Relaxed structures: Pm-3n Nb3Ge(100) on P41212 TeO2(100)

4 cells of Nb3Ge(100) on 3 of TeO2(100), with [011] along [001]; the film is strained by +4.7% and −1.3% in the plane and −1.0% along its normal. The learned potential PET-MAD placed the film on the substrate, for up to three pairs of terminations. DFT then relaxed up to 6 Å on each side of the interface, with the rest of the substrate held and the rest of the film rigid, and the same atoms of each slab alone.

The interface (20 Ge, 60 Nb, 96 O and 48 Te atoms), relaxed in r2SCAN+rVV10:
224
Lattice="0 7.6001 0 -14.3277 0 0 0 0 44.8" pbc="T T F"
Te -9.652 7.51 6.788
Te -4.876 7.51 6.788
Te -0.1 7.51 6.788
O -11.146 6.397 6.964
O -6.37 6.397 6.964
O -1.594 6.397 6.964
O -10.268 1.507 7.526
O -5.492 1.507 7.526
O -0.716 1.507 7.526
O -12.676 4.142 7.759
O -7.9 4.142 7.759
O -3.124 4.142 7.759
O -13.444 6.99 8.347
O -8.668 6.99 8.347
O -3.892 6.99 8.347
Te -12.086 5.553 8.745
Te -7.31 5.553 8.745
Te -2.534 5.553 8.745
Te -11.851 2.028 8.998
Te -7.075 2.028 8.998
Te -2.299 2.028 8.998
O -10.704 3.411 9.581
O -5.928 3.411 9.581
O -1.153 3.411 9.581
O -11.209 0.584 10.087
O -6.433 0.584 10.087
O -1.657 0.584 10.087
O -13.604 5.252 10.18
O -8.828 5.252 10.18
O -4.053 5.252 10.18
O -13.086 2.409 10.643
O -8.31 2.409 10.643
O -3.534 2.409 10.643
Te -14.211 3.823 11.247
Te -9.435 3.823 11.247
Te -4.66 3.823 11.247
Te -9.685 0.014 11.409
Te -4.909 0.014 11.409
Te -0.133 0.014 11.409
O -10.81 6.19 11.958
O -6.035 6.19 11.958
O -1.259 6.19 11.958
O -12.596 4.289 12.508
O -7.82 4.289 12.508
O -3.044 4.289 12.508
O -10.208 1.411 12.585
O -5.432 1.411 12.585
O -0.656 1.411 12.585
O -13.172 7.111 13.084
O -8.396 7.111 13.084
O -3.62 7.111 13.084
Te -12.049 5.7 13.632
Te -7.273 5.7 13.632
Te -2.497 5.7 13.632
Te -11.831 1.9 13.85
Te -7.055 1.9 13.85
Te -2.279 1.9 13.85
O -10.707 3.311 14.397
O -5.931 3.311 14.397
O -1.155 3.311 14.397
O -13.671 5.211 14.896
O -8.895 5.211 14.896
O -4.119 5.211 14.896
O -11.283 0.489 14.973
O -6.507 0.489 14.973
O -1.731 0.489 14.973
O -13.095 2.389 15.472
O -8.319 2.389 15.472
O -3.543 2.389 15.472
Te -14.218 3.8 16.02
Te -9.443 3.8 16.02
Te -4.667 3.8 16.02
Te -9.661 0 16.238
Te -4.885 0 16.238
Te -0.109 0 16.238
O -10.784 6.189 16.785
O -6.008 6.189 16.785
O -1.233 6.189 16.785
O -12.596 4.289 17.284
O -7.82 4.289 17.284
O -3.044 4.289 17.284
O -10.208 1.411 17.361
O -5.432 1.411 17.361
O -0.656 1.411 17.361
O -13.172 7.111 17.86
O -8.396 7.111 17.86
O -3.62 7.111 17.86
Te -12.049 5.7 18.407
Te -7.273 5.7 18.407
Te -2.497 5.7 18.407
Te -11.831 1.9 18.626
Te -7.055 1.9 18.626
Te -2.279 1.9 18.626
O -10.707 3.311 19.173
O -5.931 3.311 19.173
O -1.155 3.311 19.173
O -11.283 0.489 19.749
O -6.507 0.489 19.749
O -1.731 0.489 19.749
O -13.671 5.211 19.672
O -8.895 5.211 19.672
O -4.119 5.211 19.672
O -13.084 2.423 20.295
O -8.305 2.384 20.251
O -3.568 2.377 20.313
Te -14.251 3.818 20.806
Te -9.42 3.794 20.829
Te -4.709 3.825 20.811
Te -0.061 0.011 20.98
Te -4.873 0.18 21.047
Te -9.68 0.087 21.101
O -1.154 6.14 21.402
O -10.832 6.169 21.607
O -5.913 6.316 21.8
O -3.068 4.318 22.046
O -5.487 1.597 22.095
O -7.812 4.394 22.115
O -10.268 1.436 22.175
O -0.808 1.394 22.159
O -12.908 4.445 22.213
O -3.278 7.396 22.521
O -13.223 7.244 22.614
O -8.501 7.11 22.821
Te -12.057 5.812 23.124
Te -2.385 5.754 23.124
Te -7.227 5.803 23.207
Te -2.291 1.969 23.27
O -10.876 3.639 23.683
O -1.22 3.432 23.842
Te -6.255 1.548 24.207
Te -11.336 1.994 24.328
O -5.088 3.175 24.418
O -1.456 1.167 24.86
O -12.953 2.597 25.297
Te -4.204 6.11 25.304
Te -14.306 5.773 25.64
Nb -0.487 2.862 25.724
O -9.909 2.012 25.803
Te -10.038 4.993 25.94
O -7.66 7.322 26.045
O -11.535 0.195 26.266
O -6.047 1.875 26.278
Nb -5.457 3.78 26.346
O -6.995 4.788 26.402
Nb -9.485 0.093 26.509
O -3.573 1.339 26.496
O -2.182 3.592 26.462
Nb -2.086 0.058 26.584
Nb -6.831 6.621 27.752
Nb -5.009 0.984 27.918
Nb -10.2 2.729 27.86
Nb -12.01 0.765 28.04
Nb -2.906 2.582 28.095
Nb -8.333 4.553 28.135
Nb -1.238 4.618 28.095
Ge -0.339 1.629 28.214
Ge -3.957 5.61 28.233
Nb -13.849 6.558 28.246
Ge -11.196 5.539 28.345
Ge -7.663 1.842 28.354
Nb -12.979 3.649 29.15
Nb -5.616 3.608 29.221
Nb -9.36 7.455 29.199
Nb -2.107 7.376 29.265
Ge -11.107 1.796 30.534
Nb -13.8 0.806 30.64
Nb -6.655 0.794 30.589
Ge -3.954 1.692 30.581
Nb -1.252 2.72 30.623
Nb -10.223 4.639 30.631
Nb -3.067 4.574 30.604
Ge -7.535 5.58 30.594
Nb -4.847 6.514 30.616
Nb -8.449 2.723 30.683
Ge -0.363 5.512 30.656
Nb -12.027 6.553 30.694
Nb -5.755 3.628 31.838
Nb -12.879 3.656 31.842
Nb -2.177 7.449 31.889
Nb -9.341 7.466 31.878
Ge -7.534 1.742 33.149
Ge -0.37 1.742 33.149
Nb -10.232 2.714 33.148
Nb -3.068 2.714 33.148
Ge -11.116 5.542 33.149
Ge -3.952 5.542 33.149
Nb -13.814 6.514 33.148
Nb -6.65 6.514 33.148
Nb -11.999 0.771 33.152
Nb -4.836 0.771 33.152
Nb -8.418 4.571 33.152
Nb -1.254 4.571 33.152
Nb -12.905 3.64 34.444
Nb -5.741 3.64 34.444
Nb -9.323 7.44 34.444
Nb -2.159 7.44 34.444
Ge -11.111 1.74 35.605
Ge -3.947 1.74 35.605
Ge -7.529 5.54 35.605
Ge -0.365 5.54 35.605
Nb -13.81 0.776 35.684
Nb -6.646 0.776 35.684
Nb -8.42 2.713 35.686
Nb -1.256 2.713 35.686
Nb -10.228 4.576 35.684
Nb -3.064 4.576 35.684
Nb -12.002 6.513 35.686
Nb -4.838 6.513 35.686
Nb -12.9 3.648 37.117
Nb -5.736 3.648 37.117
Nb -9.318 7.448 37.117
Nb -2.154 7.448 37.117
Nb -12.004 0.859 38.054
Nb -4.84 0.859 38.054
Ge -7.531 1.751 38.095
Ge -0.367 1.751 38.095
Nb -10.219 2.615 38.055
Nb -3.055 2.615 38.055
Nb -8.422 4.659 38.054
Nb -1.258 4.659 38.054
Ge -11.113 5.551 38.095
Ge -3.949 5.551 38.095
Nb -13.801 6.415 38.055
Nb -6.637 6.415 38.055

The strained slab of Pm-3n Nb3Ge(100) alone (20 Ge and 60 Nb atoms), relaxed in r2SCAN+rVV10:
80
Lattice="0 7.6001 0 -14.3277 0 0 0 0 25.6" pbc="T T F"
Nb -13.143 3.598 7.202
Nb -5.978 3.597 7.202
Nb -9.449 7.301 7.202
Nb -2.287 7.302 7.202
Ge -7.716 1.651 8.36
Ge -0.552 1.651 8.36
Ge -11.298 5.451 8.354
Ge -4.134 5.451 8.353
Nb -12.131 0.696 8.469
Nb -4.967 0.696 8.469
Nb -10.464 2.605 8.469
Nb -3.3 2.605 8.469
Nb -8.556 4.493 8.47
Nb -1.392 4.493 8.469
Nb -14.039 6.408 8.469
Nb -6.875 6.408 8.469
Nb -13.081 3.536 9.587
Nb -5.918 3.536 9.587
Nb -9.513 7.364 9.586
Nb -2.349 7.364 9.586
Nb -13.966 0.68 10.909
Nb -6.802 0.68 10.909
Nb -8.629 2.621 10.91
Nb -1.465 2.621 10.91
Nb -10.384 4.483 10.909
Nb -3.221 4.483 10.909
Nb -12.21 6.417 10.909
Nb -5.046 6.417 10.909
Ge -11.297 1.65 10.962
Ge -4.134 1.65 10.962
Ge -7.715 5.45 10.958
Ge -0.552 5.45 10.958
Nb -13.089 3.552 12.209
Nb -5.925 3.552 12.209
Nb -9.506 7.349 12.209
Nb -2.342 7.349 12.209
Nb -12.18 0.679 13.458
Nb -5.016 0.679 13.458
Ge -7.715 1.65 13.455
Ge -0.551 1.65 13.455
Nb -10.413 2.623 13.454
Nb -3.249 2.623 13.454
Nb -8.598 4.479 13.458
Nb -1.435 4.479 13.458
Ge -11.297 5.45 13.455
Ge -4.133 5.45 13.455
Nb -13.995 6.423 13.454
Nb -6.831 6.423 13.454
Nb -13.086 3.548 14.75
Nb -5.922 3.548 14.75
Nb -9.504 7.348 14.75
Nb -2.34 7.348 14.75
Ge -11.291 1.649 15.911
Ge -4.128 1.649 15.911
Ge -7.709 5.449 15.911
Ge -0.546 5.449 15.911
Nb -13.991 0.684 15.99
Nb -6.827 0.684 15.99
Nb -8.601 2.622 15.992
Nb -1.437 2.622 15.992
Nb -10.409 4.484 15.99
Nb -3.245 4.484 15.99
Nb -12.183 6.422 15.992
Nb -5.019 6.422 15.992
Nb -13.081 3.556 17.423
Nb -5.917 3.556 17.423
Nb -9.499 7.356 17.423
Nb -2.335 7.356 17.423
Nb -12.185 0.767 18.36
Nb -5.021 0.767 18.36
Ge -7.712 1.659 18.401
Ge -0.548 1.659 18.401
Nb -10.4 2.524 18.361
Nb -3.236 2.524 18.361
Nb -8.603 4.567 18.36
Nb -1.439 4.567 18.36
Ge -11.294 5.459 18.401
Ge -4.13 5.459 18.401
Nb -13.982 6.324 18.361
Nb -6.818 6.324 18.361
